Relaxed structures: amorphous SiO2/HfO2 with an oxide layer of 75% Gd and 25% Al

Each slab has the added oxide between SiO2 below and HfO2 above. Learned potentials melted, quenched and relaxed it. DFT then relaxed only its middle, for up to 12 steps.

A slab (Al2Gd6Hf24O108Si24), relaxed in r2SCAN:
164
Lattice="10.5 0 0 0 10.5 0 0 0 29" pbc="T T F"
O 0.8 4.905 5.175
O 2.121 7.28 5.158
O 0.813 2.128 5.52
O 10.127 7.461 5.529
O 3.674 9.359 5.464
O 4.831 1.484 5.568
O 3.021 3.514 5.635
Si 0.868 6.426 5.742
O 6.137 9.443 5.799
Si 1.425 3.586 5.923
O 0.05 10.174 5.933
Si 4.831 10.38 6.042
Si 3.241 7.932 6.13
Si 4.372 2.923 6.324
O 5.405 4.219 6.308
O 4.287 6.705 6.315
Si 9.913 8.779 6.483
O 6.742 6.724 6.551
Si 0.687 0.964 6.67
O 8.355 8.876 6.713
Si 6.857 8.357 6.795
Si 5.452 5.758 6.922
O 2.126 0.716 7.412
O 1.055 6.288 7.361
O 1.073 3.748 7.498
O 2.691 8.242 7.648
O 4.603 10.493 7.635
O 10.264 1.556 7.893
O 4.023 2.496 7.867
O 0.096 8.623 7.945
Si 3.498 0.993 8.265
Si 1.317 7.613 8.251
O 6.269 8.581 8.281
O 5.309 5.519 8.528
Si 0.381 2.865 8.653
O 9.597 3.853 9.007
O 3.229 0.565 9.79
O 1.439 7.361 9.794
Si 6.123 8.534 9.888
O 1.06 2.489 10.055
Si 5.942 5.521 10.078
O 4.532 8.784 10.146
O 7.306 4.559 10.207
Si 8.86 4.146 10.408
O 6.557 7.031 10.411
O 7 9.526 10.783
Si 3.657 9.924 10.869
O 9.096 2.719 11.221
O 4.875 5.24 11.227
O 9.714 5.236 11.267
Si 1.415 7.714 11.338
O 10.252 0.488 11.439
Si 0.171 2.013 11.363
O 2.367 9.008 11.584
Gd 8.069 0.576 11.862
O 1.847 6.238 12.046
O 10.421 7.567 11.995
O 4.241 0.127 12.16
Si 0.168 5.941 12.379
O 0.893 2.647 12.64
Gd 4.01 5.979 13.123
O 4.924 7.931 13.052
Gd 7.082 7.675 13.213
O 8.563 9.421 13.285
O 7.002 1.7 13.394
O 0.034 5.299 13.801
Gd 3.47 9.513 13.802
O 6.028 5.654 14.145
O 0.734 9.007 14.215
Si 9.782 9.756 14.305
O 9.923 0.861 14.424
Hf 0.966 2.353 14.57
O 8.648 7.032 14.731
O 2.864 7.389 14.744
Si 6.353 2.123 14.759
O 4.793 2.435 14.828
O 2.261 0.806 14.927
O 2.313 3.725 15.01
O 7.034 3.514 15.43
O 6.678 8.717 15.491
Si 6.221 4.96 15.581
Gd 9.439 5.099 15.684
Hf 1.354 7.87 15.75
O 10.008 3.001 15.818
O 6.735 0.901 15.902
Al 3.715 3.304 15.883
O 9.311 9.41 15.865
O 4.426 10.053 15.865
Al 8.207 8.02 16.095
O 4.689 4.816 16.272
Si 5.982 9.945 16.302
O 7.24 5.812 16.522
Gd 9.051 1.145 16.638
O 0.654 6.259 16.627
Hf 2.782 0.459 16.802
O 0.814 0.995 17.144
O 3.502 2.252 17.311
O 2.113 8.962 17.267
O 8.596 7.645 17.773
O 6.176 9.709 17.872
O 2.51 4.348 18.182
O 9.476 4.899 18.208
O 6.101 4.326 18.322
Hf 4.311 5.419 18.355
O 9.662 10.364 18.443
Hf 1.039 5.768 18.563
Hf 7.573 5.911 18.596
O 5.67 6.894 18.634
Si 0.654 0.554 18.798
O 2.892 6.835 18.79
O 2.397 0.427 18.901
O 8.043 2.237 18.86
O 0.54 7.489 19.427
O 0.602 2.064 19.491
Hf 2.869 2.714 19.453
Hf 2.397 8.715 19.456
Hf 9.515 3.402 19.636
Hf 9.314 8.643 19.553
Hf 6.123 8.653 19.595
O 4.611 1.871 19.682
Hf 6.268 2.919 19.657
O 7.774 7.279 20.031
O 4.239 9.255 20.028
O 4.213 4.387 20.07
O 0.677 4.579 20.131
O 0.699 9.856 20.11
O 7.784 4.472 20.163
O 7.699 9.808 20.157
O 2.497 3.288 21.719
O 5.994 3.29 21.721
O 9.496 3.284 21.723
O 2.497 8.536 21.735
O 5.995 8.537 21.735
O 9.495 8.534 21.734
O 2.497 0.562 21.922
O 5.999 0.562 21.925
O 9.497 0.557 21.927
O 2.496 5.814 21.92
O 6.002 5.814 21.925
O 9.499 5.812 21.921
Hf 0.747 4.7 22.205
Hf 4.248 4.702 22.205
Hf 7.749 4.7 22.208
Hf 0.748 9.948 22.218
Hf 4.247 9.949 22.218
Hf 7.746 9.947 22.221
Hf 2.498 2.038 23.304
Hf 5.998 2.038 23.306
Hf 9.498 2.034 23.307
Hf 2.498 7.281 23.314
Hf 5.999 7.283 23.316
Hf 9.499 7.28 23.314
O 0.748 0.89 23.737
O 4.248 0.891 23.735
O 7.748 0.889 23.74
O 0.75 3.329 23.676
O 4.244 3.33 23.676
O 7.743 3.327 23.678
O 0.747 6.134 23.736
O 4.247 6.135 23.734
O 7.753 6.134 23.739
O 0.748 8.575 23.69
O 4.246 8.575 23.69
O 7.743 8.574 23.692

A slab (Al2Gd6Hf24O108Si24), relaxed in r2SCAN:
164
Lattice="10.5 0 0 0 10.5 0 0 0 29" pbc="T T F"
O 8.537 1.519 5.218
O 7.318 6.586 5.32
O 7.627 9.33 5.254
O 9.685 7.836 5.45
O 8.149 4.062 5.493
O 0.241 3.421 5.561
O 1.026 5.926 5.724
Si 7.677 0.293 5.949
Si 9.214 2.897 5.877
O 5.529 4.662 5.865
Si 8.112 7.9 5.884
O 2.837 4.144 6.112
Si 7.079 5.138 6.054
Si 0.442 7.311 6.303
O 6.146 0.677 6.382
Si 1.261 4.443 6.362
O 1.574 8.473 6.569
Si 4.309 4.074 6.79
O 4.557 2.524 7.103
O 8.451 0.153 7.366
O 9.367 2.627 7.475
O 7.882 7.853 7.505
O 7.405 5.312 7.646
Si 5.653 1.527 7.701
O 10.353 6.924 7.753
O 3.285 7.091 7.866
O 0.984 4.418 7.981
Si 2.449 8.462 7.952
Si 8.473 1.536 8.235
O 4.376 4.827 8.225
O 7.002 2.208 8.305
O 3.362 9.729 8.3
Si 7.291 6.694 8.494
O 5.745 7.101 8.643
Si 0.126 5.615 8.713
Si 4.351 6.326 8.801
O 5 0.871 9.03
O 1.321 8.779 9.036
Si 3.538 0.35 9.515
O 9.527 4.71 9.495
O 2.485 1.693 9.572
O 8.948 0.878 9.674
O 0.801 6.43 9.97
O 7.908 6.728 9.961
Si 0.738 8.029 10.273
O 3.989 6.047 10.391
O 9.825 8.79 10.506
O 1.223 3.976 10.743
Si 2.269 2.72 10.815
Si 8.993 10.218 10.82
Si 10.099 4.326 10.958
O 3.355 10.289 11
O 3.689 3.423 11.139
O 9.527 2.887 11.422
Si 4.229 4.91 11.548
O 7.707 9.611 11.504
O 1.678 8.092 11.564
O 5.814 4.798 11.916
O 10.033 0.38 11.973
Gd 8.247 7.475 11.964
O 1.514 1.895 12.111
O 9.904 5.454 12.082
Si 10.36 1.918 12.389
Gd 1.928 9.973 12.638
O 3.398 5.34 12.896
Gd 1.299 6.362 12.915
Si 6.611 4.837 13.342
O 10.129 7.961 13.255
O 7.521 3.481 13.481
O 7.268 6.287 13.662
O 10.031 2.428 13.904
O 3.557 0.076 14.202
O 2.403 8.061 14.201
O 3.413 2.933 14.396
O 5.498 4.865 14.535
Si 9.851 8.946 14.51
O 0.347 10.257 14.521
Si 8.592 2.999 14.621
Al 3.594 4.685 14.643
O 8.288 9.272 14.639
O 1.873 5.567 15.035
Al 3.714 8.94 14.971
Si 3.559 1.502 15.092
O 5.333 8.238 15.217
O 8.238 1.676 15.505
O 8.901 4.247 15.551
Gd 6.839 10.42 15.731
Hf 5.977 6.476 15.877
O 10.296 8.079 15.864
O 4.942 1.325 15.954
Hf 1.651 7.178 16.147
Gd 0.152 1.209 16.287
O 2.426 1.34 16.254
O 4.148 5.348 16.272
O 2.99 8.738 16.547
O 7.675 6.707 17.121
O 7.942 9.86 17.511
Gd 9.256 4.86 17.555
O 0.109 3.074 17.668
O 0.124 6.652 17.735
O 0.126 9.969 17.719
O 5.347 10.061 17.822
Hf 4.142 1.431 17.902
O 5.331 3.233 17.878
O 2.658 6.646 17.891
O 5.235 6.848 17.854
Hf 9.272 8.404 17.867
Hf 3.896 4.802 18.249
O 2.871 2.955 18.358
Hf 3.863 8.53 18.391
O 2.933 -0.001 18.677
O 7.606 4.783 19.081
O 7.638 1.438 19.223
Hf 6.621 6.611 19.301
Hf 6.744 10.113 19.284
Hf 6.56 3.047 19.432
Hf 1.123 3.242 19.368
Hf 1.275 6.586 19.447
O 7.799 8.243 19.383
Hf 1.166 10.044 19.439
O 2.413 4.935 19.654
O 2.395 8.319 19.722
O 5.127 1.409 19.795
O 10.409 4.891 19.815
O 5.166 4.998 19.836
O 10.367 8.365 19.756
O 0.4 1.38 19.877
O 5.274 8.41 19.879
O 1.121 3.131 21.504
O 6.368 3.135 21.483
O 1.119 6.635 21.506
O 6.367 6.64 21.485
O 1.121 10.137 21.505
O 6.366 10.146 21.481
O 3.839 3.138 21.687
O 9.094 3.132 21.691
O 3.837 6.639 21.683
O 9.094 6.636 21.694
O 3.837 10.139 21.685
O 9.093 10.135 21.689
Hf 4.956 1.389 21.966
Hf 10.211 1.384 21.986
Hf 4.955 4.889 21.967
Hf 10.209 4.884 21.988
Hf 4.954 8.39 21.964
Hf 10.21 8.387 21.988
Hf 2.376 3.135 23.086
Hf 7.616 3.134 23.072
Hf 2.376 6.636 23.086
Hf 7.617 6.637 23.073
Hf 2.376 10.136 23.087
Hf 7.617 10.137 23.07
O 6.324 1.393 23.442
O 6.323 4.891 23.44
O 6.324 8.396 23.436
O 1.08 1.388 23.463
O 3.525 1.385 23.503
O 8.766 1.383 23.505
O 1.079 4.886 23.463
O 3.523 4.888 23.501
O 8.763 4.883 23.504
O 1.08 8.388 23.463
O 3.524 8.386 23.502
O 8.764 8.387 23.506

A slab (Al2Gd6Hf24O108Si24), relaxed in r2SCAN:
164
Lattice="10.5 0 0 0 10.5 0 0 0 29" pbc="T T F"
O 0.289 7.352 5.239
O 8.168 8.371 5.238
O 7.539 0.433 5.398
O 8.546 5.795 5.447
O 2.95 8.216 5.444
O 5.524 9.154 5.369
O 7.878 3.098 5.773
Si 9.219 7.242 5.772
Si 7.068 9.426 5.839
O 3.415 0.221 6.1
O 10.325 4.081 6.144
Si 4.06 9.236 6.099
O 9.895 1.526 6.166
Si 1.636 7.568 6.165
Si 8.265 1.59 6.275
O 1.94 2.366 6.293
Si 8.732 4.411 6.266
Si 0.412 2.685 6.709
O 2.099 6.208 6.938
Si 2.875 1.327 7.144
O 9.375 7.399 7.389
O 1.203 8.597 7.355
O 7.112 9.356 7.471
O 4.313 8.902 7.65
O 4.19 2.051 7.789
O 8.316 4.594 7.81
O 7.849 1.303 7.853
O 9.588 9.929 8.103
Si 10.303 8.498 8.153
O 1.874 0.763 8.334
O 0.317 2.795 8.338
O 5.764 4.244 8.339
O 3.12 4.274 8.364
Si 2.657 5.803 8.413
Si 8.041 10.284 8.439
Si 4.426 3.384 8.692
O 3.954 6.67 8.869
Si 4.455 8.167 9.037
Si 7.247 4.435 9.051
Si 0.978 1.705 9.373
O 1.621 6.091 9.624
O 5.947 8.127 9.62
O 10.373 7.997 9.694
O 7.497 5.746 9.969
O 7.704 10.077 9.976
O 7.375 3.177 10.101
O 3.578 9.07 10.07
O 4.489 2.942 10.235
O 1.922 2.615 10.344
O 0.045 0.881 10.416
Si 0.751 7.012 10.626
Si 6.747 9.001 10.7
Si 3.293 2.41 11.174
Si 4.072 9.85 11.383
O 3.492 0.825 11.488
O 10.378 5.918 11.488
O 5.686 9.904 11.541
Si 7.475 2.964 11.736
Hf 8.381 6.124 11.713
O 1.41 8.004 11.74
O 7.551 8.047 11.699
Si 9.981 0.959 11.995
O 8.741 1.986 11.964
O 7.928 4.393 12.389
O 3.221 3.255 12.532
O 6.164 2.486 12.55
O 3.642 8.89 12.634
O 9.483 10.101 12.68
O 0.727 1.747 12.832
O 2.776 6.127 12.785
Si 2.494 7.686 12.917
Gd 1.375 4.521 13.117
O 8.556 6.715 13.653
Gd 8.009 8.865 13.817
Gd 4.748 2.643 14.129
O 2.852 0.659 14.274
Si 1.444 1.477 14.322
O 2.356 8.161 14.479
O 5.62 8.287 14.489
O 1.926 2.998 14.814
Hf 4.05 9.481 14.766
O 5.272 0.582 15.207
O 0.246 0.85 15.173
O 1.202 5.552 15.156
O 4.438 4.61 15.268
Al 8.943 6.412 15.333
O 9.758 8.168 15.457
O 8.916 4.662 15.607
O 7.786 10.387 15.571
O 6.828 2.42 15.88
Si 6.586 0.827 16.142
Hf 2.681 4.496 16.145
Gd 5.376 6.751 16.175
O 7.579 7.088 16.243
Gd 1.231 7.496 16.347
Hf 9.693 10.235 16.436
O 4.084 8.753 16.607
Hf 8.102 3.538 16.893
O 1.03 9.695 17.008
O 3.115 6.181 17.304
O 9.222 1.571 17.388
O 6.642 4.908 17.47
O 6.256 0.553 17.73
O 2.802 3.373 17.656
O 9.684 6.11 17.78
O 3.231 0.333 18.092
Hf 8.09 7.462 18.143
O 8.978 9.148 18.062
O 6.114 7.903 18.243
Hf 4.886 9.537 18.337
O 1.316 7.72 18.609
Hf 1.812 9.633 18.775
O 8.316 3.508 19.02
O 0.362 3.301 19.147
Hf 9.7 1.741 19.344
Gd 3.227 2.181 19.279
O 5.519 2.899 19.253
Hf 2.849 6.636 19.32
Hf 6.328 4.691 19.384
Hf 9.93 5.016 19.401
O 3.535 8.533 19.386
Al 6.352 1.405 19.68
O 0.899 0.578 19.828
O 4.606 5.593 19.876
O 8.025 5.914 19.868
O 4.912 0.416 19.966
O 7.985 0.831 19.964
O 1.236 5.618 20.005
O 2.852 1.857 21.586
O 6.348 1.854 21.584
O 9.852 1.852 21.584
O 2.844 7.105 21.58
O 6.351 7.103 21.582
O 9.854 7.102 21.582
O 2.85 4.579 21.776
O 6.352 4.577 21.776
O 9.851 4.574 21.771
O 2.852 9.831 21.777
O 6.351 9.827 21.774
O 9.851 9.826 21.773
Hf 1.102 0.447 22.067
Hf 4.602 0.448 22.068
Hf 8.102 0.445 22.067
Hf 1.1 5.696 22.064
Hf 4.601 5.694 22.064
Hf 8.103 5.694 22.065
Hf 2.85 3.111 23.169
Hf 6.351 3.109 23.167
Hf 9.851 3.11 23.166
Hf 2.849 8.359 23.165
Hf 6.35 8.36 23.164
Hf 9.851 8.359 23.165
O 1.101 1.819 23.54
O 4.602 1.82 23.541
O 8.1 1.818 23.536
O 1.1 7.068 23.538
O 4.597 7.069 23.532
O 8.103 7.068 23.534
O 1.099 4.261 23.593
O 4.6 4.261 23.594
O 8.102 4.26 23.595
O 1.1 9.51 23.594
O 4.601 9.509 23.594
O 8.1 9.509 23.593

A slab (Al2Gd6Hf24O108Si24), relaxed in r2SCAN:
164
Lattice="10.5 0 0 0 10.5 0 0 0 29" pbc="T T F"
O 8.62 4.161 5.179
O 0.747 5.16 5.337
O 5.714 4.137 5.372
O 2.702 7.331 5.465
O 5.277 7.773 5.651
O 3.892 2.138 5.799
Si 7.195 4.681 5.85
O 7.341 6.293 5.789
Si 10.064 4.243 5.999
O 3.81 9.864 5.977
O 3.202 4.806 6.088
Si 2.022 5.938 6.054
Si 4.367 3.67 6.222
Si 3.845 8.242 6.219
O 0.061 2.708 6.348
O 7.486 8.92 6.437
Si 6.628 7.547 6.505
O 9.301 0.423 6.618
Si 3.911 0.792 6.757
Si 8.727 9.537 7.269
O 7.202 4.192 7.388
O 1.394 6.51 7.437
O 9.757 8.275 7.351
Si 9.943 1.676 7.472
O 9.688 4.899 7.45
O 2.667 0.768 7.768
O 5.21 1.019 7.753
O 4.679 3.568 7.811
O 3.847 7.892 7.823
O 6.277 7.185 8.072
Si 0.535 7.675 8.157
Si 8.517 4.153 8.307
O 8.979 2.593 8.424
O 1.433 8.998 8.401
O 0.371 0.977 8.604
Si 5.148 2.332 8.74
O 8.257 10.079 8.719
Si 1.675 0.043 8.805
Si 4.896 7.31 8.93
O 6.566 2.513 9.538
O 10.414 7.039 9.521
O 8.283 4.986 9.611
O 5.723 8.831 9.697
Si 7.251 9.458 9.923
O 4.08 2.287 9.978
O 4.604 6.268 10.088
O 1.821 10.461 10.421
O 8.137 8.218 10.561
O 7.376 0.35 10.849
Si 9.521 7.412 10.832
Si 7.132 1.964 10.958
Si 8.132 4.764 11.188
O 8.259 3.113 11.416
O 6.597 5.055 11.56
Si 5.224 5.898 11.607
O 0.002 8.502 11.575
O 9.139 6.008 11.669
Si 1.222 9.587 11.657
O 2.526 8.633 12.043
Gd 3.671 2.841 12.059
O 5.98 1.982 12.171
O 5.67 7.312 12.256
O 4.143 4.986 12.361
O 0.853 0.107 12.837
O 5.916 9.873 12.98
Si 5.746 0.915 13.46
Si 2.703 8.04 13.502
Si 5.741 8.347 13.486
O 4.138 1.193 13.618
O 1.876 6.699 13.899
O 2.422 3.116 14.038
O 4.205 8.138 14.084
Al 0.729 10.274 14.518
O 6.594 1.413 14.701
O 8.568 3.896 14.697
O 6.699 8.074 14.709
O 2.011 8.978 14.68
O 9.662 6.609 14.787
Al 0.659 7.543 15.103
O 10.118 9.071 15.161
Gd 2.572 4.917 15.251
Hf 3.222 1.796 15.388
Si 9.3 5.107 15.424
O 1.301 0.954 15.632
Gd 6.676 3.273 15.845
O 4.412 3.393 15.773
Gd 8.344 8.038 16.041
O 0.305 4.827 16.097
O 4.217 0.164 16.2
O 4.187 6.237 16.163
O 8.003 5.642 16.367
Gd 3.599 8.395 16.389
O 1.537 7.14 16.609
O 2.815 1.948 17.641
Gd 0.745 0.641 17.79
O 6.167 1.778 17.84
O 9.184 9.629 17.843
O 9.28 1.793 17.877
O 6.206 4.387 17.934
O 2.568 4.735 17.851
O 9.466 7.036 17.901
Hf 4.533 5.641 17.979
Hf 0.693 5.728 18.045
O 2.626 9.734 17.986
O 6.119 9.717 17.992
O 6.19 6.958 18.071
Hf 4.367 0.582 18.183
O 9.522 4.532 18.265
Hf 7.764 0.575 18.417
Hf 7.852 5.765 18.441
O 3.858 7.386 18.774
Hf 2.581 3.247 19.371
O 0.919 7.281 19.414
O 0.889 2.097 19.462
Hf 9.59 3.045 19.529
Hf 6.061 3.108 19.542
Hf 6.11 8.421 19.495
Hf 9.586 8.412 19.456
Hf 2.441 8.573 19.586
O 4.31 2.03 19.675
O 7.878 7.297 19.839
O 7.769 1.96 19.887
O 0.926 4.574 19.91
O 4.355 4.577 19.868
O 4.353 9.73 19.95
O 0.713 9.778 19.914
O 7.711 4.487 20.023
O 7.77 9.774 19.995
O 2.556 3.378 21.603
O 6.055 3.383 21.601
O 9.563 3.378 21.603
O 2.559 8.627 21.611
O 6.058 8.632 21.608
O 9.567 8.627 21.612
O 2.555 0.655 21.806
O 6.057 0.657 21.8
O 9.559 0.653 21.805
O 2.558 5.906 21.804
O 6.059 5.91 21.796
O 9.56 5.906 21.8
Hf 0.809 4.793 22.089
Hf 4.308 4.795 22.084
Hf 7.808 4.796 22.084
Hf 0.809 10.041 22.097
Hf 4.305 10.043 22.093
Hf 7.807 10.044 22.093
Hf 2.556 2.132 23.191
Hf 6.056 2.133 23.185
Hf 9.557 2.13 23.189
Hf 2.559 7.378 23.195
Hf 6.06 7.379 23.191
Hf 9.562 7.377 23.194
O 0.805 0.985 23.619
O 4.307 0.987 23.615
O 7.805 0.987 23.613
O 0.806 3.426 23.564
O 4.306 3.428 23.559
O 7.805 3.427 23.555
O 0.808 6.231 23.617
O 4.312 6.233 23.613
O 7.809 6.233 23.612
O 0.812 8.674 23.574
O 4.307 8.675 23.567
O 7.81 8.675 23.564

A slab (Al2Gd6Hf24O108Si24), relaxed in r2SCAN:
164
Lattice="10.5 0 0 0 10.5 0 0 0 29" pbc="T T F"
O 6.755 5.609 5.327
O 3.919 6.022 5.317
O 9.316 6.219 5.335
O 10.026 8.776 5.334
O 8.464 3.611 5.502
O 1.366 6.71 5.5
O 8.96 0.891 5.716
Si 8.218 5.173 5.901
Si 10.4 7.28 5.902
O 2.693 2.35 6.014
Si 5.292 5.45 6.001
O 5.055 3.831 6.068
O 0.951 0.298 6.181
Si 9.948 10.167 6.184
Si 8.991 2.382 6.421
Si 2.692 6.386 6.352
O 4.995 1.237 6.709
Si 4.161 2.634 6.686
O 0.071 2.704 6.693
Si 1.38 1.749 6.78
O 3.12 7.67 7.246
O 5.299 9.043 7.32
O 2.547 5.173 7.445
O 5.401 6.365 7.368
O 8.339 5.241 7.52
O 10.437 7.407 7.532
O 9.418 9.768 7.682
Si 5.199 0.071 7.835
O 8.08 2.36 7.775
Si 4.609 7.704 7.903
O 3.86 3.095 8.208
O 1.715 1.569 8.343
O 6.625 0.3 8.542
Si 9.597 8.398 8.532
O 3.906 0.121 8.813
Si 3.162 4.442 8.773
O 8.208 7.57 8.801
Si 8.342 5.941 8.96
Si 7.591 1.495 9.105
Si 2.65 0.869 9.439
O 4.916 7.637 9.497
O 4.302 5.205 9.564
O 6.886 5.65 9.677
O 1.994 4.274 9.926
O 10.383 8.422 9.894
O 6.695 2.508 10.024
O 9.407 5.406 10.043
Si 5.432 6.202 10.141
O 1.66 10.308 10.051
O 8.726 0.932 10.162
O 3.267 1.849 10.532
Si 0.852 9.224 10.877
Si 6.557 3.053 11.541
Si 1.788 4.457 11.526
Si 9.21 4.946 11.59
Si 8.846 0.281 11.716
O 5.373 6.221 11.74
O 1.844 8.365 11.744
O 4.964 3.439 11.75
O 7.863 4.044 11.835
O 0.16 4.135 11.843
O 10.342 10.069 11.865
Si 3.755 2.328 11.988
O 7.587 9.845 11.975
O 2.426 5.721 12.259
O 2.382 3.178 12.434
O 6.635 1.926 12.703
O 9.259 6.115 12.68
O 4.055 1.101 12.941
O 9.044 1.409 12.904
Gd 5.73 10.117 13.07
Hf 4.055 6.517 13.177
O 4.502 8.407 13.219
Gd 0.331 2.448 13.582
Gd 1.656 9.156 13.722
Si 9.7 6.558 14.2
O 1.44 0.822 14.279
O 0.03 7.896 14.259
Hf 7.435 2.034 14.524
O 4.314 5.238 14.795
O 2.906 7.328 14.813
O 0.104 5.3 14.883
O 6.731 0.262 15.088
O 9.165 2.879 15.092
O 8.325 6.661 15.066
O 6.142 3.152 15.406
O 2.917 9.754 15.569
O 1.295 3.154 15.769
Hf 2.357 1.201 16.033
Al 10.142 3.955 16.035
Gd 2.224 5.427 15.995
Al 5.238 4.471 16.083
Si 3.116 8.279 16.163
Hf 8.012 6.602 16.98
O 1.93 7.511 16.951
O 4.431 8.316 17.125
O 4.061 1.026 17.162
O 9.225 4.864 17.224
O 6.395 5.295 17.158
Gd 6.086 10.119 17.156
O 1.122 0.54 17.26
O 3.892 4.531 17.402
O 9.452 7.882 17.799
O 6.945 8.131 17.797
O 9.394 1.534 18.167
O 1.198 4.782 18.154
O 6.278 1.481 18.373
Gd 1.005 8.112 18.826
Hf 0.695 1.23 19.025
Hf 4.307 1.377 19.115
O 2.507 2.402 19.109
Hf 6.315 4.857 19.142
O 2.668 9.525 19.07
Hf 2.873 4.582 19.159
Hf 9.661 4.76 19.208
O 7.929 6.127 19.171
Hf 4.093 8.215 19.241
Hf 7.974 1.524 19.435
O 7.833 3.581 19.435
O 2.784 6.637 19.369
Hf 8.323 8.246 19.382
O 7.708 10.052 19.476
O 4.984 3.299 19.735
O 5.081 10.014 19.719
O 5.341 6.493 19.803
O 0.004 10.003 19.805
O 0.007 3.042 19.861
O 10.361 6.521 19.878
O 3.851 1.289 21.395
O 9.101 1.294 21.393
O 3.855 4.79 21.395
O 9.104 4.795 21.394
O 3.857 8.295 21.398
O 9.108 8.287 21.396
O 1.126 1.289 21.588
O 6.375 1.29 21.592
O 1.129 4.79 21.591
O 6.379 4.791 21.589
O 1.134 8.289 21.589
O 6.382 8.288 21.591
Hf 0.012 3.04 21.876
Hf 5.261 3.041 21.879
Hf 0.014 6.54 21.879
Hf 5.265 6.539 21.88
Hf 0.014 10.038 21.875
Hf 5.262 10.038 21.88
Hf 2.597 1.288 22.978
Hf 7.846 1.29 22.977
Hf 2.597 4.787 22.979
Hf 7.849 4.79 22.979
Hf 2.6 8.288 22.98
Hf 7.851 8.289 22.979
O 3.888 3.039 23.348
O 9.139 3.042 23.345
O 3.892 6.537 23.349
O 9.141 10.042 23.343
O 1.448 3.037 23.405
O 6.698 3.041 23.406
O 1.45 6.54 23.409
O 6.702 6.539 23.408
O 9.142 6.539 23.351
O 1.449 10.037 23.405
O 3.892 10.04 23.353
O 6.7 10.038 23.406

A slab (Al2Gd6Hf24O108Si24), relaxed in r2SCAN:
164
Lattice="10.5 0 0 0 10.5 0 0 0 29" pbc="T T F"
O 10.116 6.56 5.246
O 10.09 9.16 5.177
O 9.346 1.275 5.261
O 9.196 4.045 5.392
O 2.081 8.043 5.486
Si 0.441 7.893 5.758
O 7.469 5.895 5.927
Si 9.087 5.543 6.037
O 7.614 9.796 6.049
Si 9.2 10.285 5.952
O 4.703 9.292 6.076
O 5.853 1.203 6.243
Si 9.341 2.633 6.181
O 4.55 5.86 6.233
Si 3.198 8.731 6.558
Si 6.062 10.117 6.588
O 5.995 3.833 6.704
Si 6.083 5.442 6.7
O 0.166 2.857 7.084
Si 6.465 2.39 7.186
O 8.076 2.392 7.161
O 2.293 9.936 7.152
Si 3.392 6.002 7.434
O 0.282 7.858 7.399
O 10.027 10.475 7.358
O 1.754 5.787 7.501
O 9.614 5.577 7.614
O 3.493 7.612 7.711
O 6.267 6.156 8.143
Si 1.002 10.329 8.052
Si 0.398 6.431 8.21
O 6.15 9.936 8.204
O 3.85 4.76 8.404
O 1.461 1.271 8.633
Si 0.568 2.601 8.626
O 6.029 2.026 8.704
O 1.403 3.838 9.196
O 0.849 9.364 9.291
Si 6.422 0.574 9.389
O 9.808 2.303 9.639
Si 2.957 4.087 9.631
Si 6.021 6.324 9.755
O 0.648 6.798 9.772
O 3.581 2.607 9.866
O 7.961 0.474 9.977
O 7.403 7.082 10.171
O 4.786 7.156 10.352
Si 0.519 8.312 10.407
O 5.913 4.833 10.518
O 5.274 0.532 10.556
Si 9.281 1.197 10.717
O 2.909 5.028 10.918
Si 4.139 1.621 11.006
O 9.553 8.371 11.024
O 0.172 0.414 11.268
Si 8.293 7.452 11.445
O 1.663 8.74 11.535
O 2.89 0.744 11.601
Gd 3.364 6.838 11.911
O 4.873 2.707 12.035
Si 5.552 4.203 11.969
O 8.885 5.984 11.951
Si 1.542 10.4 12.024
O 8.713 1.759 12.094
O 7.537 8.22 12.616
O 7.003 4.074 12.723
O 4.692 5.177 12.983
Si 8.266 5.005 13.053
O 9.391 3.9 13.528
O 1.468 10.41 13.618
Al 9.106 2.033 13.715
O 2.107 7.362 14.083
O 4.669 8.098 14.075
O 7.883 5.995 14.314
Gd 6.771 8.226 14.55
Al 0.324 3.807 14.613
O 1.825 4.618 14.595
O 0.143 2.091 14.697
O 8.12 1.173 14.828
Gd 4.091 4.471 15.026
Si 3.372 7.797 14.967
Gd 1.406 0.491 15.675
O 3.591 6.45 15.934
O 3.226 2.721 16.044
O 9.984 4.586 15.98
Gd 1.212 6.227 16.021
O 2.945 8.991 16.033
Si 8.295 0.399 16.223
O 6.692 4.089 16.189
Hf 8.09 5.558 16.234
O 7.115 9.749 16.269
O 9.799 10.219 16.418
O 6.851 7.11 16.638
O 9.708 7.167 16.707
O 8.159 1.52 17.492
O 1.401 1.862 17.754
O 4.958 1.985 17.931
Hf 3.134 3.028 17.95
Gd 10.135 3.196 17.929
O 1.535 4.554 17.913
O 1.371 9.836 17.929
Hf 6.495 3.238 18.043
O 4.779 4.474 17.998
O 4.889 9.855 17.957
O 8.302 4.571 18.078
Hf 6.477 8.546 18.079
Hf 10.202 8.576 18.065
Hf 3.156 8.749 18.085
O 1.683 7.284 18.213
O 8.352 9.254 18.442
O 4.535 7.411 18.602
O 6.855 6.963 19.382
O 9.988 7.003 19.445
Hf 8.36 0.51 19.53
Hf 1.319 0.665 19.501
Hf 4.953 0.687 19.511
Hf 5.001 5.741 19.52
Hf 1.277 5.753 19.509
O 10.013 1.688 19.566
O 3.112 1.78 19.643
O 6.765 1.773 19.633
Hf 8.424 5.815 19.644
O 3.093 9.712 19.93
O 6.597 4.455 19.955
O 10.194 4.498 19.963
O 3.127 4.916 20.007
O 10.262 9.727 19.989
O 6.51 9.756 19.992
O 1.385 0.439 21.633
O 4.896 0.434 21.637
O 8.396 0.438 21.635
O 1.38 5.686 21.63
O 4.896 5.683 21.632
O 8.384 5.689 21.633
O 1.385 3.163 21.824
O 4.888 3.157 21.822
O 8.386 3.162 21.826
O 1.391 8.413 21.82
O 4.893 8.41 21.825
O 8.392 8.411 21.83
Hf 3.137 4.276 22.111
Hf 6.637 4.28 22.116
Hf 10.135 4.281 22.114
Hf 3.142 9.529 22.117
Hf 6.644 9.529 22.119
Hf 10.141 9.533 22.117
Hf 1.386 1.696 23.215
Hf 4.889 1.696 23.216
Hf 8.389 1.695 23.216
Hf 1.388 6.946 23.21
Hf 4.891 6.943 23.214
Hf 8.39 6.943 23.218
O 3.139 0.404 23.584
O 6.645 0.405 23.588
O 10.142 0.405 23.591
O 3.137 2.845 23.642
O 6.634 2.846 23.645
O 10.136 2.847 23.643
O 3.138 5.654 23.576
O 6.639 5.654 23.59
O 10.135 5.655 23.586
O 3.139 8.093 23.642
O 6.639 8.095 23.647
O 10.144 8.096 23.643
